Relaxed structures: Cmcm YBO3(100) on I4/mmm BaO2(110)

2 cells of YBO3(100) on 6 of BaO2(110), with [01-1] along [1-1-3]; the film is strained by −0.1% and −4.5% in the plane and +2.4% along its normal. The learned potential PET-MAD placed the film on the substrate, for up to three pairs of terminations. DFT then relaxed up to 6 Å on each side of the interface, with the rest of the substrate held and the rest of the film rigid, and the same atoms of each slab alone.

The interface (48 B, 42 Ba, 228 O and 48 Y atoms), relaxed in r2SCAN+rVV10:
366
Lattice="-6.3741 8.4255 0 -6.6292 -8.4255 0 0 0 53.76" pbc="T T F"
O -5.551 -5.864 6.824
Ba -7.648 -4.216 6.814
O -9.741 -2.565 6.821
O -5.406 -2.565 6.821
O -10.906 -1.651 6.824
O -6.571 -1.651 6.824
O -2.237 -1.651 6.824
Ba -8.668 -0.004 6.814
Ba -4.334 -0.004 6.814
O -10.76 1.648 6.821
O -6.426 1.648 6.821
O -2.091 1.648 6.821
O -7.591 2.562 6.824
O -3.257 2.562 6.824
Ba -9.688 4.209 6.814
Ba -5.354 4.209 6.814
O -7.446 5.86 6.821
Ba -6.373 8.422 6.814
O -7.065 -4.671 9.425
O -8.232 -3.755 9.431
O -3.898 -3.755 9.431
O -12.419 -0.458 9.425
O -8.085 -0.458 9.425
O -3.75 -0.458 9.425
O -9.252 0.458 9.431
O -4.918 0.458 9.431
O -0.583 0.458 9.431
O -9.105 3.755 9.425
O -4.77 3.755 9.425
O -5.938 4.671 9.431
Ba -10.327 -2.11 9.459
Ba -5.992 -2.11 9.459
Ba -11.347 2.102 9.459
Ba -7.012 2.102 9.459
Ba -2.678 2.102 9.459
Ba -8.032 6.315 9.459
O -5.557 -5.859 12.142
Ba -7.649 -4.213 12.142
Ba -3.315 -4.213 12.142
O -9.741 -2.567 12.142
O -5.406 -2.567 12.142
O -10.912 -1.646 12.142
O -6.577 -1.646 12.142
O -2.243 -1.646 12.142
Ba -8.669 0 12.142
Ba -4.334 0 12.142
Ba 0 0 12.142
O -10.761 1.646 12.142
O -6.426 1.646 12.142
O -2.092 1.646 12.142
O -7.597 2.567 12.142
O -3.263 2.567 12.142
Ba -5.354 4.213 12.142
O -7.446 5.858 12.142
Ba -4.972 -6.319 14.822
O -7.064 -4.673 14.822
O -8.235 -3.752 14.822
O -3.9 -3.752 14.822
Ba -10.326 -2.106 14.822
Ba -5.992 -2.106 14.822
Ba -1.657 -2.106 14.822
O -12.418 -0.461 14.822
O -8.083 -0.461 14.822
O -3.749 -0.461 14.822
O -9.254 0.461 14.822
O -4.92 0.461 14.822
O -0.586 0.461 14.822
Ba -7.011 2.106 14.822
Ba -2.677 2.106 14.822
O -9.103 3.752 14.822
O -4.769 3.752 14.822
O -5.94 4.673 14.822
O -5.557 -5.859 17.502
Ba -7.649 -4.213 17.502
Ba -3.315 -4.213 17.502
O -9.741 -2.567 17.502
O -5.406 -2.567 17.502
O -10.912 -1.646 17.502
O -6.577 -1.646 17.502
O -2.243 -1.646 17.502
Ba -8.669 0 17.502
Ba -4.334 0 17.502
Ba 0 0 17.502
O -10.761 1.646 17.502
O -6.426 1.646 17.502
O -2.092 1.646 17.502
O -7.597 2.567 17.502
O -3.263 2.567 17.502
Ba -5.354 4.213 17.502
O -7.446 5.858 17.502
O -3.915 -3.743 20.079
Ba -6.027 -2.145 20.123
Ba -6.939 2.201 20.071
O -9.115 3.788 20.1
O -4.743 3.807 20.094
Ba -7.97 6.385 20.143
O -8.109 -0.439 20.188
O -9.302 0.431 20.244
O -4.902 0.435 20.173
Ba -11.365 2.05 20.163
O -7.097 -4.752 20.26
O -8.245 -3.822 20.311
O -3.72 -0.452 20.255
Ba -2.724 2.109 20.347
O -5.894 4.706 20.342
Ba -10.326 -2.189 20.417
O -0.559 0.459 20.352
O -12.396 -0.449 20.481
O -7.689 2.628 22.472
Ba -3.357 -4.127 22.625
O -6.671 -1.781 22.626
O -6.431 1.869 22.581
O -5.452 -2.602 22.654
Ba -8.363 0.16 22.779
O -7.777 6.137 22.774
O -5.255 -6.036 22.851
Ba -4.652 -0.043 22.928
Ba -7.485 -4.284 23.108
O -10.158 -1.608 23.295
Ba -12.965 0.006 23.336
O -3.224 2.556 23.29
O -10.145 -3.09 23.44
O -2.393 1.318 23.442
O -10.362 1.894 23.448
O -2.514 -1.717 23.561
Ba -5.967 4.145 23.643
O -5.286 -1.289 25.405
O -5.312 1.176 25.409
O -7.632 -5.492 25.513
O -7.688 -3.043 25.47
Y -9.88 -2.227 25.546
Y -3.104 2.023 25.544
O -7.658 2.81 25.481
O -7.489 5.253 25.521
O -5.439 7.08 25.517
O -12.036 1.106 25.58
Y -3.15 -2.124 25.701
Y -9.927 2.014 25.711
B -7.995 -4.273 26.135
B -5.022 -0.055 26.056
B -7.921 4.047 26.119
B -11.691 -0.136 26.162
O -9.447 4.138 26.249
O -9.516 -4.316 26.276
O -10.145 -0.124 26.265
O -3.512 -0.035 26.292
Y -6.544 -2.161 27.283
O -5.678 -0.093 27.439
Y -6.494 1.978 27.361
Y -6.644 -6.404 27.488
O -4.609 -5.506 27.515
O -7.389 -4.255 27.515
B -3.882 -4.267 27.541
O -4.517 -3.004 27.542
O -8.59 -1.353 27.5
O -2.057 -1.328 27.544
B -9.281 -0.12 27.522
O -8.599 1.139 27.495
O -4.458 2.895 27.499
O -7.317 4.058 27.513
B -3.728 4.115 27.519
O -4.392 5.381 27.487
Y -6.43 6.166 27.485
O -12.255 -0.138 27.552
B -2.737 -0.061 27.567
O -2.029 1.17 27.579
O -9.489 -4.309 28.734
O -10.149 -0.11 28.74
O -9.385 4.109 28.743
O -3.631 -0.09 28.75
B -7.973 -4.283 28.907
B -11.657 -0.114 28.917
B -5.148 -0.086 28.881
B -7.874 4.081 28.908
O -7.633 -5.514 29.528
Y -9.799 -2.207 29.523
Y -3.336 -2.202 29.534
O -5.53 -1.291 29.511
O -11.984 1.121 29.537
O -5.5 1.144 29.484
Y -9.751 1.994 29.524
Y -3.264 2.026 29.51
O -7.556 2.866 29.547
O -7.485 5.304 29.523
O -7.629 -3.082 29.556
O -5.386 7.099 29.559
Y -6.635 -6.418 31.312
O -4.396 -5.541 31.284
O -4.359 -3.096 31.279
Y -6.571 -2.205 31.302
O -8.783 -1.314 31.279
O -2.281 -1.314 31.279
O -8.746 1.131 31.284
O -2.245 1.131 31.284
Y -6.508 2.008 31.312
O -4.268 2.885 31.284
O -4.231 5.33 31.279
Y -6.443 6.221 31.302
B -4.741 -4.313 31.91
B -8.401 -0.097 31.91
B -1.899 -0.097 31.91
B -4.614 4.112 31.91
O -6.237 -4.311 32.066
O -6.905 -0.098 32.067
O -0.404 -0.098 32.067
O -6.109 4.114 32.066
O -7.825 -5.545 33.301
B -7.11 -4.305 33.301
O -4.145 -4.306 33.3
O -7.783 -3.05 33.301
Y -9.822 -2.206 33.3
Y -3.32 -2.206 33.3
O -11.859 -1.36 33.301
O -5.358 -1.36 33.301
B -12.534 -0.104 33.301
O -8.998 -0.104 33.301
B -6.032 -0.104 33.301
O -2.496 -0.104 33.301
O -11.819 1.135 33.301
O -5.317 1.135 33.301
Y -9.758 2.008 33.3
Y -3.257 2.008 33.3
O -7.698 2.88 33.301
B -6.982 4.12 33.301
O -4.017 4.119 33.3
O -7.656 5.376 33.301
O -6.236 -4.312 34.535
O -6.906 -0.098 34.535
O -0.404 -0.098 34.535
O -6.109 4.113 34.535
B -4.741 -4.313 34.692
B -8.401 -0.097 34.692
B -1.9 -0.097 34.692
B -4.613 4.112 34.692
Y -6.635 -6.418 35.289
O -4.395 -5.541 35.317
O -4.359 -3.096 35.323
Y -6.571 -2.205 35.299
O -8.783 -1.314 35.323
O -2.281 -1.314 35.323
O -8.746 1.131 35.317
O -2.245 1.131 35.317
Y -6.508 2.007 35.289
O -4.268 2.885 35.317
O -4.231 5.329 35.323
Y -6.443 6.221 35.299
O -7.646 -5.541 37.075
O -7.61 -3.096 37.069
Y -9.822 -2.205 37.093
Y -3.32 -2.205 37.093
O -5.532 -1.314 37.069
O -11.997 1.131 37.075
O -5.496 1.131 37.075
Y -9.758 2.008 37.103
Y -3.257 2.008 37.103
O -7.519 2.885 37.075
O -7.482 5.329 37.069
O -5.404 7.111 37.069
B -7.992 -4.313 37.7
B -11.651 -0.097 37.701
B -5.15 -0.097 37.701
B -7.865 4.112 37.7
O -9.488 -4.311 37.857
O -10.156 -0.098 37.857
O -3.654 -0.098 37.857
O -9.36 4.114 37.857
Y -6.635 -6.418 39.091
O -4.574 -5.545 39.091
O -7.396 -4.306 39.091
B -3.859 -4.305 39.092
O -4.533 -3.05 39.092
Y -6.571 -2.206 39.091
O -8.609 -1.36 39.092
O -2.107 -1.36 39.092
O -12.248 -0.104 39.091
B -9.283 -0.104 39.092
O -5.747 -0.104 39.091
B -2.781 -0.104 39.092
O -8.568 1.135 39.091
O -2.066 1.135 39.091
Y -6.508 2.008 39.091
O -4.447 2.88 39.091
O -7.268 4.119 39.091
B -3.732 4.12 39.092
O -4.405 5.376 39.092
Y -6.444 6.22 39.091
O -9.487 -4.312 40.326
O -10.156 -0.098 40.326
O -3.655 -0.098 40.326
O -9.36 4.114 40.326
B -7.992 -4.313 40.483
B -11.652 -0.097 40.482
B -5.15 -0.097 40.482
B -7.864 4.112 40.483
O -7.646 -5.541 41.108
O -7.61 -3.096 41.114
Y -9.822 -2.205 41.09
Y -3.32 -2.205 41.09
O -5.532 -1.314 41.114
O -11.997 1.131 41.108
O -5.496 1.131 41.108
Y -9.758 2.007 41.08
Y -3.257 2.007 41.08
O -7.519 2.885 41.108
O -7.482 5.329 41.114
O -5.405 7.112 41.114
Y -6.57 -2.205 42.843
Y -6.442 6.22 42.843
Y -6.636 -6.418 42.855
O -4.393 -5.538 42.879
O -4.357 -3.104 42.869
O -8.783 -1.307 42.868
O -2.282 -1.307 42.868
O -8.749 1.128 42.883
O -2.247 1.128 42.883
Y -6.508 2.007 42.855
O -4.266 2.888 42.879
O -4.23 5.322 42.869
B -4.719 -4.313 43.502
B -8.422 -0.099 43.504
B -1.921 -0.099 43.504
B -4.591 4.113 43.502
O -6.243 -4.312 43.642
O -6.898 -0.1 43.643
O -0.396 -0.1 43.643
O -6.116 4.113 43.642
O -7.836 -5.546 44.834
B -7.13 -4.301 44.818
O -7.786 -3.032 44.833
O -11.849 -1.369 44.833
O -5.347 -1.369 44.833
B -12.512 -0.105 44.818
B -6.011 -0.105 44.818
O -11.813 1.144 44.829
O -5.311 1.144 44.829
O -7.708 2.879 44.834
B -7.002 4.125 44.818
O -7.658 5.394 44.833
O -4.166 -4.304 44.926
O -8.974 -0.108 44.93
O -2.472 -0.108 44.93
O -4.038 4.121 44.926
Y -9.821 -2.206 45.094
Y -3.319 -2.206 45.094
Y -9.758 2.007 45.055
Y -3.257 2.007 45.055
O -6.352 -4.31 46.107
O -6.785 -0.097 46.11
O -0.283 -0.097 46.11
O -6.225 4.115 46.107
B -4.792 -4.32 46.346
B -8.348 -0.089 46.349
B -1.846 -0.089 46.349
B -4.664 4.105 46.346
Y -6.638 -6.416 46.592
Y -6.567 -2.202 46.6
Y -6.51 2.01 46.592
Y -6.439 6.223 46.6
O -4.558 -5.585 46.911
O -4.524 -3.07 46.934
O -8.61 -1.341 46.937
O -2.108 -1.341 46.937
O -8.581 1.175 46.914
O -2.079 1.175 46.914
O -4.431 2.841 46.911
O -4.397 5.356 46.934

The strained slab of Cmcm YBO3(100) alone (48 B, 144 O and 48 Y atoms), relaxed in r2SCAN+rVV10:
240
Lattice="-6.3741 8.4255 0 -6.6292 -8.4255 0 0 0 34.56" pbc="T T F"
O -7.771 -3.068 6.546
O -11.876 -1.339 6.549
O -5.37 -1.342 6.543
O -7.81 -5.586 6.571
O -11.838 1.179 6.574
O -5.337 1.177 6.571
O -7.678 2.836 6.573
O -7.638 5.355 6.551
Y -9.826 -2.205 6.873
Y -3.312 -2.2 6.873
Y -9.76 2.011 6.886
Y -3.259 2.008 6.885
B -8.044 -4.32 7.135
B -11.604 -0.087 7.138
B -5.101 -0.09 7.133
B -7.912 4.102 7.138
O -9.599 -4.311 7.379
O -10.046 -0.098 7.377
O -3.545 -0.097 7.381
O -9.469 4.118 7.379
Y -6.636 -6.416 8.431
Y -6.572 -2.206 8.383
Y -6.508 2.006 8.436
Y -6.443 6.22 8.392
O -4.584 -5.544 8.645
O -7.415 -4.302 8.557
O -4.537 -3.034 8.648
O -8.603 -1.37 8.645
O -2.099 -1.369 8.646
O -12.232 -0.105 8.557
O -5.727 -0.11 8.556
O -8.563 1.14 8.649
O -2.061 1.143 8.65
O -7.287 4.121 8.559
O -4.41 5.39 8.645
B -3.874 -4.298 8.659
B -9.268 -0.107 8.659
B -2.766 -0.105 8.66
O -4.456 2.88 8.65
B -3.747 4.124 8.66
O -9.494 -4.31 9.838
O -10.153 -0.099 9.836
O -3.65 -0.098 9.838
O -9.366 4.114 9.837
B -7.966 -4.31 9.979
B -11.68 -0.096 9.978
B -5.178 -0.098 9.978
B -7.838 4.113 9.98
O -7.645 -5.537 10.601
O -7.61 -3.099 10.613
Y -9.822 -2.204 10.636
Y -3.322 -2.205 10.636
O -5.531 -1.306 10.617
O -12 1.132 10.599
O -5.501 1.131 10.597
Y -9.76 2.008 10.623
Y -3.257 2.009 10.624
O -7.518 2.885 10.601
O -7.483 5.324 10.615
O -5.407 7.119 10.614
Y -6.636 -6.417 12.4
O -4.397 -5.54 12.372
O -4.36 -3.095 12.366
Y -6.572 -2.204 12.389
O -8.784 -1.313 12.366
O -2.282 -1.313 12.366
O -8.748 1.131 12.372
O -2.246 1.131 12.372
Y -6.509 2.008 12.4
O -4.269 2.885 12.372
O -4.232 5.33 12.366
Y -6.444 6.221 12.389
B -4.742 -4.312 12.997
B -8.402 -0.096 12.997
B -1.9 -0.096 12.997
B -4.615 4.113 12.997
O -6.238 -4.311 13.154
O -6.906 -0.097 13.154
O -0.405 -0.097 13.154
O -6.111 4.115 13.154
O -7.826 -5.544 14.388
B -7.111 -4.305 14.389
O -4.146 -4.306 14.388
O -7.784 -3.049 14.389
Y -9.823 -2.205 14.388
Y -3.321 -2.205 14.388
O -11.861 -1.359 14.389
O -5.359 -1.359 14.389
B -12.535 -0.104 14.388
O -8.999 -0.103 14.388
B -6.033 -0.104 14.388
O -2.497 -0.103 14.388
O -11.82 1.136 14.388
O -5.318 1.136 14.388
Y -9.759 2.008 14.388
Y -3.258 2.008 14.388
O -7.699 2.881 14.388
B -6.983 4.121 14.389
O -4.018 4.12 14.388
O -7.657 5.376 14.389
O -6.237 -4.311 15.623
O -6.907 -0.098 15.623
O -0.405 -0.098 15.623
O -6.11 4.114 15.623
B -4.742 -4.312 15.78
B -8.402 -0.096 15.779
B -1.901 -0.096 15.779
B -4.614 4.113 15.78
Y -6.636 -6.418 16.376
O -4.396 -5.54 16.405
O -4.36 -3.095 16.41
Y -6.572 -2.204 16.387
O -8.784 -1.313 16.41
O -2.283 -1.313 16.41
O -8.748 1.131 16.405
O -2.246 1.131 16.405
Y -6.509 2.008 16.376
O -4.269 2.885 16.405
O -4.232 5.33 16.41
Y -6.444 6.221 16.387
O -7.648 -5.54 18.163
O -7.611 -3.095 18.157
Y -9.823 -2.204 18.18
Y -3.321 -2.204 18.18
O -5.533 -1.313 18.157
O -11.998 1.131 18.163
O -5.497 1.131 18.163
Y -9.759 2.008 18.191
Y -3.258 2.008 18.191
O -7.52 2.885 18.163
O -7.483 5.33 18.157
O -5.406 7.112 18.157
B -7.993 -4.312 18.788
B -11.652 -0.096 18.788
B -5.151 -0.096 18.788
B -7.866 4.113 18.788
O -9.489 -4.311 18.945
O -10.157 -0.097 18.945
O -3.655 -0.097 18.945
O -9.361 4.115 18.945
Y -6.636 -6.417 20.179
O -4.576 -5.544 20.179
O -7.397 -4.306 20.179
B -3.86 -4.305 20.179
O -4.534 -3.049 20.179
Y -6.572 -2.205 20.179
O -8.61 -1.359 20.179
O -2.108 -1.359 20.179
O -12.249 -0.103 20.179
B -9.284 -0.104 20.179
O -5.748 -0.103 20.179
B -2.782 -0.104 20.179
O -8.569 1.136 20.179
O -2.067 1.136 20.179
Y -6.509 2.008 20.179
O -4.448 2.881 20.179
O -7.269 4.119 20.179
B -3.733 4.121 20.179
O -4.406 5.376 20.179
Y -6.445 6.221 20.179
O -9.488 -4.311 21.413
O -10.158 -0.098 21.413
O -3.656 -0.098 21.413
O -9.361 4.114 21.413
B -7.993 -4.312 21.57
B -11.653 -0.096 21.57
B -5.152 -0.096 21.57
B -7.865 4.113 21.57
O -7.647 -5.54 22.195
O -7.611 -3.095 22.201
Y -9.823 -2.204 22.177
Y -3.321 -2.204 22.177
O -5.533 -1.313 22.201
O -11.998 1.131 22.195
O -5.497 1.131 22.195
Y -9.76 2.008 22.167
Y -3.258 2.008 22.167
O -7.52 2.885 22.195
O -7.483 5.33 22.201
O -5.406 7.112 22.201
Y -6.637 -6.418 23.942
Y -6.571 -2.205 23.93
Y -6.509 2.008 23.942
Y -6.444 6.221 23.93
O -4.394 -5.537 23.967
O -4.359 -3.103 23.957
O -8.784 -1.306 23.956
O -2.283 -1.306 23.956
O -8.75 1.128 23.97
O -2.248 1.128 23.97
O -4.267 2.888 23.967
O -4.231 5.322 23.957
B -4.72 -4.312 24.59
B -8.423 -0.099 24.592
B -1.922 -0.099 24.592
B -4.592 4.113 24.59
O -6.244 -4.312 24.729
O -6.899 -0.099 24.73
O -0.397 -0.099 24.73
O -6.117 4.114 24.729
O -7.837 -5.546 25.921
B -7.131 -4.3 25.905
O -7.787 -3.031 25.92
O -11.85 -1.368 25.92
O -5.348 -1.368 25.92
B -12.514 -0.104 25.905
B -6.012 -0.104 25.905
O -11.814 1.145 25.917
O -5.312 1.145 25.917
O -7.709 2.88 25.921
B -7.003 4.126 25.905
O -7.659 5.394 25.92
O -4.167 -4.304 26.014
O -8.975 -0.108 26.017
O -2.473 -0.108 26.017
O -4.039 4.122 26.014
Y -9.759 2.008 26.143
Y -3.258 2.008 26.143
Y -9.822 -2.205 26.181
Y -3.32 -2.205 26.181
O -6.353 -4.31 27.195
O -6.786 -0.096 27.197
O -0.284 -0.096 27.197
O -6.226 4.116 27.195
B -4.793 -4.32 27.434
B -8.349 -0.088 27.436
B -1.847 -0.088 27.436
B -4.665 4.106 27.434
Y -6.639 -6.415 27.679
Y -6.568 -2.202 27.688
Y -6.511 2.01 27.679
Y -6.441 6.224 27.688
O -4.559 -5.584 27.999
O -4.525 -3.069 28.021
O -8.611 -1.34 28.025
O -2.109 -1.34 28.025
O -8.582 1.175 28.001
O -2.08 1.175 28.001
O -4.432 2.841 27.999
O -4.398 5.356 28.021
